Relaxed surfaces of PdRuAs2Hf2 (I-42d)

Miller indices refer to the conventional cell with roughly a = 6.1 Å, c = 12.3 Å. A slab's termination, or an adsorbate's site, needn't be the most stable one. Unless it was free, the lattice is the bulk crystal's, which may come from another functional.

A (001) slab (8 As, 8 Hf, 4 Pd and 4 Ru atoms), relaxed in r2SCAN with the first 10 atoms held:
24
Lattice="6.0897 0 0 0 6.0897 0 0 0 27.0998" pbc="T T F"
Hf 1.522 1.498 12.037
As 4.567 1.466 12.037
As 1.522 4.624 12.037
Hf 4.567 4.592 12.037
Ru 0 0 13.55
Pd 3.045 3.045 13.55
As 1.466 1.522 15.062
Hf 4.592 1.522 15.062
Hf 1.498 4.567 15.062
As 4.624 4.567 15.062
Pd 0 0 7.908
As 1.593 1.561 8.962
As 4.496 4.529 8.962
Hf 4.344 1.674 9.073
Hf 1.746 4.416 9.073
Pd 0 3.045 10.539
Ru 3.045 0 10.557
Ru 0 3.045 16.532
Pd 3.045 0 16.557
As 4.636 1.498 18.141
Hf 1.498 1.562 18.058
Hf 4.592 4.528 18.058
As 1.454 4.591 18.141
Ru 3.045 3.045 19.31

A (110) slab (12 As, 12 Hf, 6 Pd and 6 Ru atoms), relaxed in r2SCAN:
36
Lattice="7.4258 0 0 -2.4319 7.0163 0 0 0 25.845" pbc="T T F"
As -0.048 2.654 7.503
As 2.442 6.213 7.492
Hf 2.491 0.805 7.603
Pd 2.528 3.484 7.56
Hf 5.099 4.35 7.6
Ru -2.307 6.968 7.627
Hf 6.242 0.885 9.586
Hf 1.256 4.356 9.635
As 3.759 2.657 9.737
Ru 6.151 3.54 9.729
As -1.209 6.098 9.668
Pd 3.701 0.015 9.757
Pd 7.401 0.017 11.829
As 0.024 2.673 11.811
Ru 2.475 3.515 11.821
Hf 4.93 4.392 11.844
Hf 2.466 0.902 11.883
As 2.471 6.116 11.893
Ru 3.691 0.007 14.024
Hf 6.146 0.884 14.001
As 3.687 2.607 13.952
Pd 6.185 3.525 14.016
Hf 1.25 4.41 13.962
As -1.192 6.181 14.034
Ru 7.367 0.032 16.116
Pd 2.485 3.523 16.088
As 2.543 6.165 16.108
Hf 2.472 0.848 16.21
As 0.007 2.59 16.177
Hf 5.026 4.393 16.259
Hf 6.315 0.842 18.245
Ru -1.091 3.46 18.218
Hf 1.275 4.313 18.242
As -1.264 6.162 18.342
Pd 1.312 6.992 18.285
As 3.658 2.705 18.353

A (001) slab (8 As, 8 Hf, 4 Pd and 4 Ru atoms), relaxed in r2SCAN with the first 12 atoms held:
24
Lattice="6.0897 0 0 0 6.0897 0 0 0 25.5873" pbc="T T F"
As 1.579 1.522 10.525
Hf 4.542 1.522 10.525
Hf 1.547 4.567 10.525
As 4.511 4.567 10.525
Ru 3.045 0 12.037
Pd 0 3.045 12.037
Hf 1.522 1.498 13.55
As 4.567 1.466 13.55
As 1.522 4.624 13.55
Hf 4.567 4.592 13.55
Ru 0 0 15.062
Pd 3.045 3.045 15.062
As 4.504 1.499 7.435
As 1.586 4.59 7.435
Hf 1.294 1.843 7.616
Hf 4.796 4.246 7.616
Pd 0 0 9.016
Ru 3.045 3.045 9.049
Hf 4.637 1.558 16.561
Hf 1.452 4.531 16.561
As 1.476 1.505 16.662
As 4.614 4.585 16.662
Ru 0 3.045 17.907
Pd 3.045 0 17.98

A (112) slab (12 As, 12 Hf, 6 Pd and 6 Ru atoms), relaxed in r2SCAN with the first 12 atoms held:
36
Lattice="7.4258 0 0 0 8.6121 0 0 0 23.8173" pbc="T T F"
As 0.007 4.266 11.008
As 3.72 6.499 11.008
As 7.386 0.04 11.073
As 3.673 2.113 11.073
Ru 4.929 0 11.918
Ru 1.216 2.153 11.918
Pd 4.929 4.306 11.918
Pd 1.216 6.459 11.918
Hf 2.458 0.018 12.78
Hf 6.171 2.135 12.78
Hf 2.438 4.288 12.809
Hf 6.151 6.477 12.809
As 6.208 2.215 7.797
As 2.495 8.55 7.797
As 2.427 4.374 7.86
As 6.14 6.391 7.86
Pd 3.695 2.161 8.398
Ru 7.41 4.33 8.435
Ru 3.698 6.435 8.435
Pd 7.408 8.604 8.398
Hf 4.941 0.005 9.266
Hf 1.228 2.148 9.266
Hf 4.922 4.289 9.279
Hf 1.21 6.476 9.279
As 1.208 2.179 14.507
As 4.921 8.586 14.507
As 4.904 4.336 14.582
As 1.191 6.429 14.582
Ru 2.432 4.297 15.396
Ru 6.145 6.468 15.396
Pd 6.145 2.156 15.503
Pd 2.432 8.609 15.503
Hf 3.64 2.192 16.25
Hf 7.353 8.573 16.25
Hf 7.408 4.35 16.27
Hf 3.695 6.415 16.27

A (101) slab (8 As, 8 Hf, 4 Pd and 4 Ru atoms), relaxed in r2SCAN with the first 9 atoms held:
24
Lattice="6.0897 0 0 -3.0448 6.7729 0 0 0 25.1993" pbc="T T F"
Ru 0 1.333 10.9
As 1.522 6.096 11.529
Hf -1.522 6.082 11.558
Pd 3.045 4.035 12.26
As 1.466 2 12.94
Hf 4.592 2 12.94
Pd 0 6.737 13.62
As -1.522 4.676 14.35
Hf 1.522 4.691 14.322
As 1.606 4.846 7.599
Hf -1.642 5.017 7.74
Pd 3.158 2.702 8.196
Hf 4.706 0.554 8.839
As 1.564 0.704 8.88
Ru -0.043 5.395 9.593
As -1.418 3.33 10.204
Hf 1.538 3.348 10.176
Ru -0.047 2.653 14.926
Hf 1.484 0.655 15.643
As 4.638 0.592 15.718
Ru 3.059 5.302 16.239
Hf -1.438 3.34 16.909
As 1.412 3.373 17.059
Pd 3.029 1.4 17.58

A (103) slab (32 As, 32 Hf, 16 Pd and 16 Ru atoms), relaxed in r2SCAN with the first 34 atoms held:
96
Lattice="11.3715 0 0 3.2612 11.7346 0 0 0 28.4505" pbc="T T F"
Hf 8.037 5.667 12.137
Hf 9.668 11.534 12.137
As 7.197 2.74 12.155
As 8.827 8.608 12.155
Pd 8.862 0.697 12.544
Pd 10.492 6.565 12.544
As 11.312 1.655 12.964
Hf 12.106 4.511 12.964
As 12.943 7.523 12.964
Hf 13.736 10.378 12.964
Pd 3.176 5.438 13.385
Pd 4.807 11.305 13.385
As 4.026 0.461 13.774
Hf 4.816 3.402 13.791
As 5.657 6.329 13.774
Hf 6.447 9.269 13.791
Ru 7.231 4.311 14.225
Ru 8.862 10.178 14.225
Hf 8.858 2.304 14.646
As 9.651 5.16 14.646
Hf 10.489 8.172 14.646
As 11.282 11.027 14.646
Ru 11.287 3.184 15.066
Ru 12.917 9.051 15.066
Hf 1.515 1.159 15.5
As 2.305 4.1 15.517
Hf 3.146 7.026 15.5
As 3.935 9.967 15.517
Pd 3.97 2.057 15.907
Pd 5.601 7.924 15.907
Hf 5.583 0.003 16.327
As 6.421 3.015 16.327
Hf 7.214 5.87 16.327
As 8.051 8.882 16.327
Ru 5.754 1.48 7.695
As 8.051 2.406 7.893
As 9.629 8.406 7.932
Hf 10.489 11.27 8.038
Hf 8.825 5.786 8.179
Ru 9.645 0.374 8.437
Ru 11.266 6.238 8.447
As 0.744 1.379 8.746
As 2.381 7.286 8.719
Hf 1.495 4.18 8.785
Hf 3.132 10.038 8.778
Pd 3.98 5.14 9.157
Pd 5.647 10.962 9.165
Hf 7.291 8.85 9.542
As 4.779 0.234 9.613
Hf 5.666 3.078 9.599
As 6.441 6.146 9.594
Pd 8.097 4.067 10.028
Pd 9.675 9.918 10.112
Hf 9.71 1.978 10.369
As 10.549 4.928 10.413
Hf 11.366 7.849 10.38
As 12.18 10.795 10.416
Ru 12.14 2.989 10.89
Ru 13.783 8.855 10.902
Hf 2.352 0.91 11.21
Hf 3.99 6.783 11.201
As 3.183 3.76 11.255
As 4.817 9.629 11.254
Ru 4.791 1.816 11.703
Ru 6.44 7.71 11.691
Pd 8.037 0.902 16.743
Pd 9.665 6.797 16.76
As 10.494 1.799 17.133
As 12.115 7.672 17.138
Hf 11.293 4.717 17.235
Hf 12.913 10.581 17.229
Ru 2.346 5.723 17.57
Ru 3.976 11.579 17.572
As 3.114 0.602 17.993
As 4.733 6.477 17.998
Hf 3.925 3.62 18.081
Hf 5.554 9.493 18.057
Ru 6.36 4.577 18.409
Ru 8.034 10.393 18.363
Hf 7.935 2.461 18.867
As 8.853 5.4 18.881
As 10.433 11.225 18.87
Hf 9.478 8.278 18.963
Pd 10.466 3.28 19.299
Pd 11.998 9.151 19.3
Hf 0.629 1.135 19.693
As 1.549 4.336 19.714
Hf 2.248 7.043 19.686
As 3.141 10.167 19.691
Pd 3.094 2.147 20.086
Pd 4.736 8.018 20.07
Hf 6.639 6.15 20.296
Hf 4.788 0.105 20.431
As 5.622 3.15 20.489
As 7.265 8.953 20.475
Ru 7.05 1.102 20.746

A (100) slab (16 As, 16 Hf, 8 Pd and 8 Ru atoms), relaxed in r2SCAN:
48
Lattice="6.0897 0 0 0 12.0998 0 0 0 27.1794" pbc="T T F"
Pd 3.019 3.047 7.84
Ru 3.077 9.011 7.827
As 4.637 4.604 8.934
As 1.431 7.497 8.941
As 1.469 1.429 8.987
Hf 4.582 7.566 9.05
As 4.61 10.639 8.984
Hf 4.699 1.36 9.07
Hf 1.308 4.631 9.064
Hf 1.576 10.637 9.065
Ru 0.007 3.025 10.565
Pd 3.024 6.035 10.561
Pd 0.01 9.088 10.58
Ru 3.062 12.098 10.587
Hf 1.529 1.512 12.025
As 4.575 1.512 12.017
Hf 4.595 4.54 12.045
As 1.458 4.536 12.07
Hf 1.522 7.557 12.085
As 4.565 7.56 12.128
As 1.582 10.588 12.084
Hf 4.55 10.587 12.066
Pd 3.052 3.027 13.582
Ru 0.001 6.055 13.574
Ru 3.046 9.07 13.605
Pd 0.007 12.098 13.597
Hf 1.506 4.538 15.113
As 4.627 4.537 15.096
As 1.52 7.564 15.051
Hf 4.567 7.567 15.095
Hf 1.55 10.585 15.134
As 4.503 10.589 15.109
As 1.53 1.513 15.162
Hf 4.574 1.513 15.155
Ru 3.052 0 16.614
Ru 0.017 3.027 16.593
Pd 3.055 6.036 16.6
Pd 6.069 9.089 16.619
Hf 1.655 1.665 18.11
Hf 4.621 4.488 18.115
Hf 1.537 7.559 18.13
Hf 4.352 10.494 18.116
As 4.514 1.596 18.193
As 1.565 4.486 18.196
As 4.476 7.628 18.238
As 1.592 10.521 18.245
Pd 6.064 12.077 19.339
Ru 0.032 6.114 19.352

A (102) slab (20 As, 20 Hf, 10 Pd and 10 Ru atoms), relaxed in r2SCAN:
60
Lattice="6.0897 0 0 0 17.168 0 0 0 23.6635" pbc="T T F"
Pd 0.082 0.025 7.524
As 4.491 2.18 7.483
Pd 0.1 12.861 7.547
Hf 1.697 15.033 7.543
As 4.529 15.014 7.509
Hf 1.587 2.236 7.566
Ru 0.066 4.3 7.646
Hf 1.574 6.424 7.608
As 4.552 6.422 7.55
Hf 1.646 10.632 7.578
As 4.553 10.689 7.563
Ru 0.048 8.544 7.657
Hf 4.58 8.58 9.64
Hf 4.527 12.846 9.576
Hf 4.561 17.144 9.593
Pd 3.003 2.145 9.724
As 1.448 4.286 9.724
Hf 4.624 4.285 9.664
As 1.507 8.589 9.674
Ru 2.959 10.712 9.714
As 1.585 12.844 9.664
Ru 2.937 15.017 9.66
As 1.513 17.131 9.714
Pd 3.014 6.413 9.776
As 4.536 15.044 11.739
Hf 1.448 2.118 11.832
As 4.589 2.118 11.832
Hf 1.458 10.702 11.832
As 4.483 10.702 11.832
Pd 6.029 12.854 11.783
Hf 1.449 15.008 11.78
Ru 6.064 17.145 11.779
Ru 6.064 4.259 11.885
Hf 1.449 6.396 11.884
As 4.536 6.36 11.925
Pd 6.029 8.55 11.881
Pd 3.003 2.091 13.939
As 1.513 4.273 13.95
Ru 2.959 10.692 13.95
Pd 3.014 14.99 13.887
As 1.448 17.118 13.939
Ru 2.937 6.386 14.004
As 1.585 8.56 13.999
As 1.507 12.815 13.989
Hf 4.58 12.823 14.024
Hf 4.624 17.119 13.999
Hf 4.561 4.26 14.07
Hf 4.527 8.557 14.087
Ru 0.048 12.86 16.006
Ru 0.066 17.104 16.018
Hf 1.587 2 16.097
Pd 0.082 4.211 16.139
Hf 1.697 6.371 16.12
Pd 0.1 8.543 16.117
As 4.553 10.715 16.101
Hf 1.646 10.772 16.086
Hf 1.574 14.98 16.056
As 4.552 14.982 16.113
As 4.491 2.056 16.18
As 4.529 6.39 16.154

A (111) slab (24 As, 24 Hf, 12 Pd and 12 Ru atoms), relaxed in r2SCAN with the first 28 atoms held:
72
Lattice="8.6121 0 0 -4.3061 12.8431 0 0 0 27.2246" pbc="T T F"
As -0.04 0.69 11.632
As 4.346 0.716 11.557
Hf -2.135 7.131 11.578
Hf 2.135 7.119 11.611
Pd 2.153 2.128 12.102
Ru 6.459 2.128 12.102
Hf 4.324 3.547 12.625
Hf -0.018 3.559 12.592
As -2.193 9.988 12.571
As 2.193 9.961 12.646
Pd 0 11.399 13.116
Ru 4.306 11.399 13.116
As 0.04 6.416 13.585
Hf -2.171 12.818 13.639
Hf 2.171 12.83 13.606
As 4.266 6.389 13.66
Pd -2.153 7.828 14.13
Ru 2.153 7.828 14.13
As 6.419 2.844 14.599
Hf 4.288 9.258 14.621
As 2.193 2.818 14.675
Hf 0.018 9.247 14.654
Pd 0 4.256 15.144
Ru 4.306 4.256 15.144
Hf 2.171 5.687 15.635
As 4.346 12.116 15.614
Hf 6.442 5.675 15.668
As -0.04 12.089 15.689
As 0.014 2.449 7.821
As 4.285 2.341 7.892
Ru 2.183 3.638 8.203
Pd 6.441 3.787 8.176
Hf 4.247 5.168 8.619
Hf 0.051 5.213 8.664
As 2.101 11.562 8.812
As -2.084 11.506 8.891
Pd 0.008 0.046 9.062
Ru 4.32 0.038 9.094
Hf 6.473 1.51 9.538
Hf 2.15 1.47 9.557
As -0.042 7.826 9.634
As 4.362 7.806 9.557
Pd 2.167 9.224 10.015
Ru -2.133 9.311 10.061
Hf 4.302 10.673 10.538
As 2.118 4.319 10.589
Hf 0.025 10.642 10.554
As 6.496 4.302 10.686
Ru -0.009 5.657 11.122
Pd 4.308 5.675 11.146
Ru 2.157 0.642 16.114
Pd 6.464 0.666 16.115
As 2.14 8.577 16.633
Hf 0.029 2.091 16.695
Hf 4.289 2.094 16.676
As -2.124 8.595 16.714
Ru 0.026 9.977 17.166
Pd 4.303 10.035 17.254
As 4.336 4.966 17.623
As -0.034 4.98 17.683
Hf -2.115 11.508 17.754
Hf 2.122 11.464 17.763
Ru 6.451 6.391 18.139
Pd 2.152 6.425 18.24
Hf 4.342 7.809 18.619
Hf -0.035 7.87 18.638
As 2.134 1.319 18.703
As 6.481 1.252 18.724
Ru -0.044 2.909 19.077
Pd 4.349 2.786 19.155
Hf 2.103 4.126 19.485
Hf 6.499 4.266 19.6

A (213) slab (20 As, 20 Hf, 10 Pd and 10 Ru atoms), relaxed in r2SCAN with the first 22 atoms held:
60
Lattice="7.4258 0 0 2.497 13.3861 0 0 0 26.2249" pbc="T T F"
Ru 6.21 11.308 11.126
As 6.217 2.355 11.387
Hf 7.452 9.021 11.399
Pd 0 0 11.69
As 2.458 4.415 12.014
Hf 3.739 11.065 11.954
Pd 3.713 2.078 12.254
Hf 7.432 13.135 12.546
As 6.17 6.416 12.557
Ru 7.426 4.156 12.819
Hf 1.222 1.861 13.119
As 2.504 8.511 13.059
Ru 3.713 6.233 13.383
As 6.217 10.666 13.644
Hf 4.955 3.946 13.656
Pd 7.426 8.311 13.947
Hf 1.242 5.99 14.211
As 2.458 12.727 14.271
Pd 3.713 10.389 14.511
As 3.673 1.341 14.814
Hf 4.935 8.061 14.803
Ru 7.426 12.467 15.076
As 4.956 0.932 7.778
Pd 8.685 11.964 7.875
Hf 2.581 9.644 8.23
As 1.183 2.986 8.285
Ru 2.535 0.903 8.402
Hf 6.126 11.915 8.655
As 5.009 5.125 8.806
Ru 6.209 2.922 8.907
Hf 7.399 0.587 9.12
As 8.747 7.409 9.155
Pd 2.492 5.031 9.389
Hf 3.705 2.723 9.706
As 4.959 9.496 9.703
Pd 6.221 7.193 9.926
Hf 7.445 4.858 10.248
As 8.649 11.434 10.361
Ru 2.507 9.265 10.599
As 2.484 0.176 10.807
Hf 3.749 6.906 10.805
As 7.387 3.419 15.314
Hf 8.64 10.18 15.376
Ru 1.188 1.203 15.556
As 3.725 5.52 15.884
Hf 4.95 12.282 15.948
Pd 4.898 3.145 16.297
As 7.454 7.58 16.485
Hf 6.208 0.804 16.672
Pd 1.24 5.216 16.828
Hf 2.375 2.786 17.139
As 3.689 9.617 17.126
Ru 4.984 7.346 17.269
Hf 6.157 5.047 17.544
As 7.473 11.706 17.579
Ru 8.625 9.375 17.782
As 1.224 0.477 18.074
Hf 2.521 7.128 18.089
Pd 4.995 11.464 18.366
Hf 6.272 9.095 18.609

A (105) slab (40 As, 40 Hf, 20 Pd and 20 Ru atoms), relaxed in r2SCAN:
120
Lattice="6.0897 0 0 0 32.7645 0 0 0 26.2444" pbc="T T F"
As 4.618 8.009 7.689
Hf 1.294 7.894 7.815
Ru 3.147 3.497 7.939
Ru 0.055 19.714 7.954
As 4.466 31.255 8.022
As 1.425 14.75 8.148
Hf 1.557 31.181 8.167
Hf 4.635 14.664 8.3
Pd 0.092 10.185 8.429
Pd 3.128 26.752 8.368
As 4.603 21.622 8.521
As 1.573 5.302 8.632
Hf 1.5 21.565 8.642
Hf 4.569 5.4 8.704
Pd 0.062 0.505 8.83
Pd 3.102 16.755 8.914
As 1.457 28.583 9.036
Hf 4.638 28.745 9.114
Hf 1.603 12.241 9.215
As 4.545 12.091 9.252
Ru 0.049 23.593 9.423
Ru 2.948 7.302 9.619
Hf 1.61 2.547 9.686
As 4.566 2.496 9.709
As 1.509 18.764 9.741
Hf 4.62 18.836 9.723
As 4.603 25.598 10.11
Ru 2.977 30.485 10.088
Ru 6.032 14.015 10.233
Hf 1.543 25.638 10.187
Hf 4.571 9.276 10.333
As 1.52 9.252 10.421
Pd 0.001 4.456 10.643
Pd 3.043 20.79 10.592
As 1.566 32.487 10.836
Hf 4.544 32.484 10.779
Hf 1.51 16.015 10.893
As 4.617 16.027 10.945
Pd 6.068 27.634 11.062
Pd 3.011 11.235 11.25
Hf 4.606 22.837 11.261
As 1.548 22.882 11.283
Hf 1.48 6.451 11.514
As 4.567 6.503 11.485
Ru 3.023 1.645 11.689
Ru 6.07 17.977 11.72
Hf 1.495 29.59 11.987
As 4.503 29.597 11.964
Ru 3.028 24.816 12.122
As 1.467 13.197 12.151
Hf 4.55 13.184 12.178
Ru 6.067 8.443 12.326
Hf 1.5 19.95 12.537
As 1.51 3.552 12.614
Hf 4.548 3.58 12.585
As 4.558 19.929 12.568
Pd 6.066 31.598 12.769
Pd 3.027 15.193 12.928
As 1.569 26.77 13.024
Hf 4.531 26.755 13.002
Hf 1.486 10.405 13.243
As 4.614 10.389 13.22
Pd 6.072 21.966 13.317
Pd 3.021 5.561 13.475
As 4.555 0.842 13.63
Hf 1.504 0.814 13.659
As 1.513 17.23 13.677
Hf 4.545 17.209 13.707
Ru 3.023 28.716 13.918
Ru 6.073 12.343 14.123
Hf 1.505 23.975 14.067
As 4.512 23.962 14.094
As 1.458 7.562 14.281
Hf 4.54 7.569 14.257
Ru 3.026 19.182 14.525
Ru 6.068 2.75 14.555
Hf 4.524 30.708 14.731
As 1.522 30.656 14.759
Hf 1.561 14.322 14.983
As 4.593 14.277 14.961
Pd 6.056 25.924 14.995
Pd 3.023 9.525 15.183
As 1.573 21.133 15.3
As 4.611 4.672 15.409
Hf 4.555 21.144 15.351
Hf 1.499 4.675 15.466
Pd 3.046 32.703 15.601
Pd 6.087 16.369 15.653
As 4.565 27.907 15.824
Hf 1.526 27.883 15.911
Ru 2.988 23.144 16.011
Hf 4.588 11.522 16.058
As 1.558 11.561 16.134
Ru 6.022 6.675 16.157
As 1.521 1.899 16.535
Hf 1.575 18.323 16.521
As 4.554 18.395 16.503
Hf 4.655 1.848 16.559
Ru 5.993 29.857 16.625
Ru 3.094 13.566 16.822
Hf 4.648 24.918 17.029
As 1.5 25.068 16.993
Hf 1.593 8.414 17.13
As 4.501 8.576 17.208
Pd 0.057 20.404 17.331
Pd 3.107 3.889 17.414
Hf 1.524 31.759 17.54
Hf 4.545 15.594 17.603
As 4.618 31.858 17.612
As 1.558 15.537 17.724
Pd 3.136 26.974 17.815
Pd 0.083 10.407 17.876
Hf 1.59 22.495 17.944
Hf 4.601 5.978 18.077
As 4.47 22.409 18.096
As 1.421 5.905 18.222
Ru 0.103 0.898 18.305
Ru 3.1 17.445 18.291
Hf 4.339 29.265 18.429
As 1.573 29.15 18.556

A (211) slab (16 As, 16 Hf, 8 Pd and 8 Ru atoms), relaxed in r2SCAN with the first 18 atoms held:
48
Lattice="7.4258 0 0 -0.0651 11.3713 0 0 0 25.2847" pbc="T T F"
Ru 7.361 9.741 10.821
Hf 1.21 4.847 11.164
As 4.903 10.507 11.178
Pd 6.145 5.679 11.485
Hf 7.42 0.798 11.796
As 3.641 6.505 11.867
Pd 4.929 1.616 12.15
As 2.425 2.473 12.457
Hf 6.118 8.134 12.471
Ru 3.648 8.925 12.814
As 1.19 9.722 13.097
Hf 4.902 4.058 13.168
Ru 2.432 4.863 13.478
As -0.026 5.63 13.835
Hf 3.642 11.341 13.821
Pd 1.216 0.801 14.142
As 6.138 1.628 14.524
Hf 2.426 7.292 14.453
Ru 6.181 7.348 7.754
As 3.857 8.102 7.874
Hf 0.121 2.455 8.017
Ru 5.022 3.269 8.273
As 2.433 3.953 8.417
Hf 6.171 9.676 8.591
Pd 3.657 10.581 8.814
As 1.156 0.013 9.097
Hf 4.895 5.658 9.147
Pd 2.394 6.473 9.411
Hf 3.695 1.702 9.789
As -0.016 7.326 9.863
Ru 1.184 2.421 10.21
Hf 2.44 8.937 10.426
As 6.182 3.234 10.453
Pd 7.322 8.12 14.774
As 4.897 8.983 15.134
Hf 1.222 3.265 15.191
Ru 6.128 4.055 15.374
As 3.712 4.853 15.822
Hf 0.004 10.559 15.927
Ru 4.915 11.337 16.106
As 2.459 0.795 16.515
Hf 6.317 6.323 16.564
Pd 3.78 7.261 16.725
Hf 5.065 2.476 17.06
As 1.161 8.208 17.061
Pd 2.462 3.259 17.416
Hf 3.325 9.824 17.377
As 7.245 4.024 17.746

A (114) slab (20 As, 20 Hf, 10 Pd and 10 Ru atoms), relaxed in r2SCAN with the first 18 atoms held:
60
Lattice="8.6121 0 0 4.3061 10.5247 0 0 0 27.3863" pbc="T T F"
As 2.113 2.595 12.428
Hf 10.783 7.839 12.44
As 6.499 2.53 12.473
Hf 6.442 7.81 12.461
Pd 6.459 10.456 12.45
Ru 10.765 10.456 12.45
Hf 4.324 0.786 13.698
Hf 8.595 0.815 13.678
Pd 4.306 3.432 13.688
Ru 8.612 3.432 13.688
As 8.572 6.03 13.711
As 4.346 6.096 13.665
Hf 2.135 4.287 14.936
Hf 6.477 4.315 14.916
Ru 6.459 6.932 14.926
Pd 10.765 6.932 14.926
As 6.499 9.531 14.949
As 10.725 9.596 14.903
As 6.545 9.293 7.663
Ru 6.559 6.871 7.813
Pd 4.318 10.299 8.742
Hf 4.351 7.671 8.807
Hf 8.638 7.8 8.795
Ru 8.493 10.419 8.824
As 4.28 2.397 9.014
As 8.632 2.432 8.969
Hf 2.111 0.745 9.95
As 10.794 6.055 9.926
Hf 6.458 0.776 9.954
Ru 2.155 3.367 9.953
Pd 6.45 3.445 9.957
As 6.441 6.019 10.088
Hf 4.266 4.311 11.171
Hf 8.647 4.295 11.192
Ru 4.313 6.961 11.213
Pd 8.62 6.957 11.249
As 8.664 9.611 11.201
As 4.224 9.515 11.252
As 8.618 2.57 16.141
As 4.295 2.501 16.187
Hf 4.332 7.786 16.159
Hf 8.588 7.791 16.194
Pd 4.276 10.45 16.175
Ru 8.648 10.438 16.163
Ru 2.142 3.444 17.298
Hf 2.172 0.828 17.411
As 6.401 5.963 17.353
As 10.793 5.978 17.418
Pd 6.456 3.289 17.507
Hf 6.406 0.637 17.564
Ru 4.294 6.862 18.582
As 8.636 9.508 18.61
Hf 8.709 4.078 18.739
Hf 4.212 4.166 18.703
Pd 8.579 6.741 18.708
As 4.24 9.517 18.667
Hf 10.773 7.931 19.497
Hf 6.385 7.7 19.687
As 2.154 2.603 19.786
Pd 6.43 10.367 19.762
